Relaxed structures from a DFT study of interstitial O near the interface of SiO2 on Si3N4

They can include metastable forms and reference structures, such as a clean host or a free molecule. Learned potentials proposed many of the starting structures, and made any amorphous part.

A periodic cell (H22N162O151Si194), relaxed in HSE06:
529
Lattice="11.3 11.3 0 -11.3 11.3 0 0.0291 0.0511 25.4063" pbc="T T T"
O 6.307 10.145 0.127
Si 6.878 8.628 0.226
O -4.993 10.141 0.15
N 1.799 6.461 0.349
Si -4.426 8.623 0.255
Si -8.068 9.725 0.32
Si 3.224 9.722 0.292
O -0.795 10.586 0.324
O 10.5 10.595 0.35
N 1.796 17.773 0.34
O -2.313 5.92 0.388
N -0.569 7.861 0.448
O -2.28 17.191 0.351
N -0.573 19.175 0.424
Si -1.663 2.251 0.711
Si -1.665 13.548 0.685
O 5.005 5.913 0.787
N -7.102 8.362 0.827
N 4.199 8.363 0.796
O 4.999 17.216 0.8
N 1.683 9.262 0.862
O -0.213 14.245 0.925
N 1.686 20.571 0.877
O -0.212 2.946 0.963
Si 1.158 2.024 1.085
N -7.513 11.143 1.101
N 3.783 11.14 1.075
Si 1.159 13.328 1.055
Si -5.165 16.09 1.079
Si 6.129 16.093 1.092
N -2.997 3.095 1.305
Si 3.486 3.83 1.337
Si -5.783 10.909 1.296
Si 5.513 10.908 1.275
N -2.992 14.396 1.291
Si 3.484 15.136 1.331
Si -1.29 6.619 1.424
Si -1.281 17.918 1.393
N -5.025 12.337 1.632
N 6.274 12.333 1.623
O -8.738 13.845 1.701
O 2.555 13.852 1.685
N -6.204 14.812 1.733
N 5.091 14.81 1.729
N -4.672 7.962 1.837
N 6.636 7.968 1.807
N -2.033 12.172 1.822
N 9.268 12.175 1.85
Si -0.675 11.133 1.88
Si 10.624 11.133 1.906
N -0.099 5.505 2.009
Si 1.522 6.129 1.966
N -0.089 16.815 1.996
Si 1.531 17.441 1.963
Si -3.517 12.901 2.079
Si 7.777 12.896 2.088
N 0.683 0.882 2.235
N 0.679 12.19 2.209
N 2.718 4.966 2.339
N 2.723 16.274 2.335
N -4.192 5.279 2.44
Si -6.263 8.417 2.385
Si 5.039 8.413 2.351
N -4.177 16.585 2.415
Si 1.305 9.194 2.558
Si 1.313 20.5 2.575
Si -5.773 13.457 2.732
Si 5.52 13.451 2.723
Si -3.268 3.891 2.813
N -0.313 9.775 2.846
N 5.204 10.05 2.788
N -6.087 10.056 2.812
Si -3.255 15.198 2.798
N -2.154 7.111 2.902
H -1.026 9.061 2.938
Si -7.535 11.022 2.896
Si 3.756 11.016 2.872
Si -3.897 18.227 2.928
N -2.143 18.42 2.872
H -1.016 20.349 2.936
N -0.308 21.071 2.865
Si -3.908 6.92 2.957
N 1.466 7.544 3.062
N 1.481 18.849 3.072
H 3.634 6.854 3.409
N 7.072 13.843 3.42
N -4.214 13.853 3.413
Si -0.316 15.927 3.45
Si -0.327 4.62 3.464
N -8.91 10.186 3.52
N 2.378 10.187 3.495
H 3.614 18.195 3.467
N 4.399 7.466 3.642
N -6.983 12.568 3.646
N 4.306 12.562 3.625
N 0.87 3.428 3.743
N -1.815 3.851 3.749
N -6.906 7.491 3.691
N 0.877 14.734 3.732
N -1.801 15.152 3.733
Si 0.711 1.699 3.838
Si 2.374 4.239 3.846
Si 0.704 13.005 3.816
Si 2.38 15.547 3.842
H -1.563 1.899 4.108
H -1.567 13.212 4.092
N -0.842 12.6 4.432
N -0.833 1.296 4.452
Si -1.656 6.721 4.534
N 6.818 7.384 4.542
Si -1.638 18.032 4.505
N -0.151 5.999 4.644
N -4.49 7.377 4.576
N -0.137 17.307 4.632
N 2.4 5.667 4.724
Si 1.33 6.92 4.703
N 2.411 16.971 4.728
Si 1.345 18.225 4.718
N -9.337 12.446 4.905
N 1.955 12.452 4.882
N 3.421 3.527 4.994
N 3.43 14.831 4.984
N -2.871 5.56 5.117
Si 5.232 7.191 5.111
Si -9.407 10.723 5.103
Si 1.874 10.73 5.074
Si -7.776 13.166 5.111
Si 3.519 13.167 5.089
N -2.859 16.869 5.07
Si -6.07 7.207 5.159
H -3.875 13.773 5.191
H 7.416 13.761 5.206
Si -2.271 15.341 5.449
Si -2.278 4.028 5.464
N 0.309 10.438 5.654
N 0.325 21.729 5.678
N -2.061 7.796 5.822
Si -1.034 11.631 5.766
Si 10.285 11.626 5.782
N -2.037 19.094 5.811
Si -3.529 6.855 5.916
Si -3.515 18.159 5.876
Si 3.295 4.993 5.952
N 4.861 5.658 5.983
N -3.238 14.032 5.954
N 8.059 14.017 5.964
Si 3.302 16.292 5.957
N 4.86 16.969 6.02
N 1.83 7.71 6.177
N 3.049 10.155 6.212
N 1.856 19.004 6.207
N -8.239 10.154 6.255
N -2.41 10.717 6.25
N 8.922 10.697 6.252
H -0.464 5.007 6.382
H 5.522 10.674 6.418
H -0.482 16.352 6.376
N -6.248 8.28 6.547
N 5.04 8.271 6.483
H -5.764 10.677 6.452
N -1.139 4.307 6.664
Si 3.334 8.532 6.741
N -7.137 12.847 6.696
N 4.165 12.846 6.669
N -1.153 15.651 6.662
Si -7.952 8.531 6.796
Si -2.043 9.114 6.848
Si -2.005 20.397 6.863
Si -7.036 11.146 6.991
Si 4.247 11.143 6.956
N -0.574 0.863 7.324
N -0.585 12.167 7.305
N -4.303 17.855 7.338
N 2.269 5.183 7.365
N -4.309 6.569 7.393
Si 0.341 10.656 7.363
N 2.276 16.481 7.368
Si -5.508 16.573 7.388
Si 5.786 16.582 7.431
Si 0.353 21.954 7.384
Si -3.839 13.806 7.541
Si 7.457 13.795 7.55
N -5.245 14.851 7.634
N 6.053 14.853 7.645
Si 1.802 6.809 7.71
N -3.628 9.185 7.714
N 7.684 9.167 7.68
Si -3.336 10.917 7.739
Si 7.967 10.9 7.716
Si 1.827 18.103 7.74
Si 6.32 8.139 7.755
Si -4.985 8.151 7.841
N -0.588 9.295 7.882
N -4.517 12.193 7.918
N 6.786 12.178 7.891
N -0.544 20.593 7.94
N 1.62 11.528 8.131
Si -6.633 13.867 8.093
Si 4.658 13.861 8.071
N -9.675 11.529 8.154
Si -1.061 15.12 8.245
N 0.574 3.17 8.284
Si -1.066 3.797 8.254
N 3.135 7.724 8.275
N 0.569 14.478 8.257
N 3.162 19.002 8.325
Si 0.522 1.508 8.422
Si 0.52 12.811 8.395
N -2.387 2.71 8.519
N -2.385 14.039 8.499
Si 1.945 4.083 8.632
Si 1.941 15.378 8.623
N -7.097 10.874 8.719
N 4.184 10.858 8.673
N 4.891 5.546 8.795
N 4.901 16.854 8.849
N 0.547 6.947 8.903
N -8.038 14.418 8.893
N 3.246 14.396 8.867
N 0.582 18.268 8.941
Si 0.143 8.593 9.23
N 8.874 11.142 9.156
N -2.434 11.183 9.178
Si -5.644 11.7 9.243
Si 5.638 11.689 9.196
Si 4.289 7.033 9.337
N 5.62 8.136 9.331
Si 0.236 19.922 9.295
Si -8.715 11.004 9.45
Si 2.566 10.95 9.436
Si 4.297 18.328 9.438
N -5.686 8.164 9.459
N -1.113 4.876 9.585
Si 9.394 12.736 9.576
Si -1.905 12.782 9.569
N -1.091 16.184 9.591
H -6.042 16.302 9.566
H 5.27 16.294 9.607
N -6.211 13.189 9.718
N 5.075 13.169 9.688
N 1.548 9.573 9.801
N 1.689 20.872 9.866
N -0.227 1.27 9.978
N -0.228 12.6 9.954
H -1.912 4.758 10.19
N 1.685 4.846 10.166
Si 0.219 5.751 10.19
N 6.456 10.663 10.234
H -1.929 16.138 10.15
N 1.697 16.148 10.156
Si 0.237 17.061 10.203
N -4.837 10.671 10.295
Si -7.734 13.645 10.436
Si 3.541 13.598 10.397
Si 8.033 11.132 10.637
Si 5.767 9.177 10.666
Si -3.25 11.201 10.673
N -8.904 12.339 10.688
N 2.383 12.302 10.666
N -0.567 8.678 10.798
Si -5.434 9.16 10.836
N 3.793 6.576 10.927
N -0.394 20 10.89
N 8.424 12.814 10.971
N -2.867 12.9 10.969
N 3.864 17.8 11.029
H -2.598 6.956 11.094
H -2.52 18.4 11.09
Si 2.925 5.09 11.322
Si 2.918 16.332 11.34
Si 0.621 0.86 11.384
Si 0.963 9.27 11.372
N 4.188 9.424 11.358
Si 0.63 12.205 11.356
Si 1.179 20.519 11.461
Si -1.406 7.509 11.746
N 3.646 14.78 11.693
N -7.582 14.872 11.713
N -0.177 6.25 11.825
N -0.137 17.572 11.844
Si -1.317 18.87 11.791
O 6.834 8.698 11.854
O -4.251 8.781 11.919
N -6.827 9.181 11.911
Si 3.523 7.913 11.954
N 1.835 8.084 12.248
N 0.877 10.703 12.236
N 8.58 10.668 12.214
N -2.6 10.794 12.236
Si -7.534 7.643 12.312
N -10.349 10.68 12.277
N 2.04 19.321 12.394
Si 9 12.38 12.495
Si -2.228 12.51 12.486
N -0.592 1.523 12.619
N -0.521 12.937 12.584
O 2.264 5.524 12.751
O 2.227 16.723 12.77
Si 1.113 6.657 12.902
Si 1.154 17.926 12.935
Si 7.309 9.821 12.974
Si 4.506 9.916 13.046
Si -3.87 9.979 12.997
N -5.227 11.105 13.027
O 5.593 15.989 12.97
N 5.926 10.858 13.114
Si 4.491 14.796 13.24
O -5.768 16.221 13.171
N -1.712 8.147 13.307
N 4.514 8.166 13.339
Si -6.689 10.258 13.306
Si -6.789 14.936 13.306
N -1.631 19.528 13.35
H -1.104 8.927 13.532
O -8.034 11.141 13.514
O 5.292 13.429 13.517
H -1.154 20.415 13.464
O 3.253 10.752 13.634
O 7.895 12.816 13.623
O -5.877 13.644 13.611
N -6.652 7.047 13.747
O -3.282 12.984 13.654
Si 1.642 10.651 13.76
Si -9.589 10.75 13.796
Si -5.31 5.942 13.921
O -3.874 6.754 13.888
Si 6.363 12.317 13.926
Si -4.812 12.494 13.949
O -3.639 17.988 13.855
Si 0.128 13.171 14.125
Si -5.13 17.365 14.134
Si 0.043 1.833 14.153
O 1.067 3.077 14.242
N 5.009 7.3 14.341
O 1.111 14.435 14.268
O 0.903 6.86 14.511
Si -2.916 7.948 14.506
O 1.049 11.908 14.538
O 0.849 18.189 14.517
O 3.515 3.753 14.621
N -3.741 9.462 14.637
O -10.374 11.861 14.627
O 3.574 15.004 14.603
Si -2.811 19.234 14.552
O 1.239 9.392 14.66
N 7.503 9.36 14.652
O 1.537 20.728 14.67
N -6.451 9.555 14.882
O -1.147 2.013 15.211
Si -6.78 7.926 15.233
O -1.061 13.292 15.189
O -5.114 5.165 15.339
Si 2.172 3.293 15.428
Si 2.229 14.595 15.444
Si 1.472 8.037 15.488
O 6.363 11.811 15.477
O -4.923 11.855 15.456
Si 1.541 19.33 15.458
O 4.916 9.585 15.634
Si -5.021 10.213 15.618
O -4.903 16.669 15.564
Si 4.576 8.002 15.809
Si 6.424 10.21 15.795
O 3.058 18.938 15.833
O -2.208 7.769 15.946
O 2.997 7.814 15.975
O -2.207 19.049 16.035
O -5.67 7.412 16.323
O -8.899 13.189 16.253
O 2.419 13.181 16.265
O 1.485 4.366 16.476
O 1.566 15.69 16.489
Si -4.976 5.986 16.72
Si -1.099 1.93 16.818
O -0.819 5.808 16.837
Si -1.039 13.227 16.793
O 0.738 8.225 16.91
O -0.782 17.113 16.874
O 0.829 19.566 16.881
O 5.524 7.396 16.976
Si -4.908 17.318 17.034
Si -2.014 6.814 17.232
O -5.147 9.968 17.227
O -2.519 12.789 17.2
O 0.099 0.977 17.307
O -3.489 6.128 17.343
O 0.125 12.246 17.307
O 8.739 12.765 17.269
Si -1.948 18.124 17.341
Si 0.153 4.649 17.399
O 6.621 10.11 17.409
Si -9.595 12.2 17.383
Si 1.731 12.167 17.385
O -0.717 14.654 17.428
Si 0.218 15.954 17.397
O -0.802 3.362 17.455
O 1.983 10.537 17.478
O -9.3 10.582 17.465
O -3.416 17.479 17.633
O 5.475 16.444 17.763
O -5.75 16.281 17.873
Si 1.224 9.224 18.11
Si 1.255 20.567 18.098
O 4.757 14.084 18.385
O -6.523 13.977 18.462
Si -5.445 10.72 18.637
Si -3.267 13 18.602
O 7.351 14.625 18.592
O -1.642 7.529 18.651
Si 5.995 10.834 18.728
O 4.49 11.438 18.714
O -4.43 11.938 18.745
O -8.997 12.847 18.743
O 2.35 12.811 18.736
Si 8.027 13.154 18.658
O -3.934 14.467 18.73
Si 5.849 15.229 18.744
O -1.499 18.859 18.72
O -0.17 9.695 18.792
O -6.904 11.388 18.83
O -0.141 21.059 18.761
O 0.521 5.015 18.912
Si -5.421 15.086 18.87
O 0.571 16.321 18.911
O 6.848 12.151 18.999
Si 3.916 12.91 19.123
O 2.126 8.353 19.172
Si -7.447 12.871 19.19
O 2.124 19.693 19.181
Si -1.304 8.835 19.566
Si -1.23 20.199 19.597
O -2.174 12.685 19.734
O -2.71 9.579 19.803
O 8.639 9.596 19.844
O 9.133 12.88 19.796
O -5.232 9.771 19.938
O 6.113 9.873 20.027
O 3.865 6.508 20.209
O 5.775 15.931 20.188
O 3.855 17.857 20.218
O -5.522 15.823 20.297
Si 0.729 4.93 20.507
Si 2.532 7.423 20.46
Si 0.758 16.238 20.505
Si 2.519 18.76 20.471
O 1.832 3.77 20.733
O -7.391 13.361 20.725
O 3.971 13.383 20.668
O 1.869 15.084 20.722
O 1.331 6.399 20.889
Si -3.909 9.816 20.877
Si 7.455 9.843 20.936
O 1.331 17.718 20.897
Si 4.85 5.567 21.116
O -0.692 8.698 21.074
Si 4.855 16.905 21.089
O -0.586 20.101 21.09
O -0.642 4.536 21.329
Si -2.304 12.24 21.281
Si 9.029 12.316 21.312
O -0.622 15.822 21.305
Si 3.12 3.213 21.535
O -3.627 11.299 21.523
Si 3.167 14.512 21.499
O 7.765 11.312 21.589
O 10.328 11.417 21.643
O 2.892 8.405 21.708
O -1.048 11.316 21.677
O 2.877 19.75 21.715
O 3.964 4.524 21.99
O -5.506 6.528 21.997
O 5.796 6.524 21.986
O -4.009 8.689 22.032
O -2.315 13.677 22.031
O 4.016 15.818 21.955
O -2.341 2.416 22.123
O 7.328 8.681 22.05
Si -0.444 9.903 22.16
Si -0.386 21.312 22.176
O 1.135 10.213 22.358
O -10.113 10.311 22.421
Si -1.247 3.557 22.511
Si -1.239 14.822 22.464
O -8.644 13.739 22.846
O 2.684 13.738 22.807
Si -4.483 7.387 22.892
Si 6.829 7.373 22.883
O -0.011 2.674 23.034
Si -9.075 9.205 22.975
Si 2.206 9.161 22.953
O 0.007 13.961 23.001
O -3.21 6.464 23.29
O -3.203 17.741 23.273
O -1.147 9.406 23.52
O -1.13 20.805 23.512
Si 1.41 2.929 23.712
O -1.938 4.341 23.747
Si 1.433 14.227 23.672
O -1.962 15.592 23.696
O 1.473 15.907 23.736
O 1.455 4.606 23.764
O 1.291 8.11 23.789
O 1.292 19.455 23.791
O 3.683 6.53 24.011
O 3.231 9.8 24.046
O 3.685 17.842 24.016
O -8.034 9.803 24.075
N -5.18 7.779 24.408
N 6.124 7.77 24.39
Si -2.958 16.631 24.436
Si -2.967 5.361 24.463
Si 2.546 5.493 24.588
Si 2.546 16.8 24.581
H -1.765 13.111 24.723
H 9.545 13.116 24.748
O 1.507 1.875 24.938
O 1.528 13.185 24.909
O -4.376 4.754 25.033
O -4.372 16.044 25.019
Si -6.589 7.162 25.147
Si 4.715 7.155 25.131
Si -1.333 9.257 25.108
Si -1.33 20.583 25.093
O 3.357 4.224 25.194
O 3.357 15.535 25.189
O 8.449 8.89 25.327
Si 1.082 7.978 25.381
O -2.852 8.886 25.378
Si 1.083 19.296 25.38
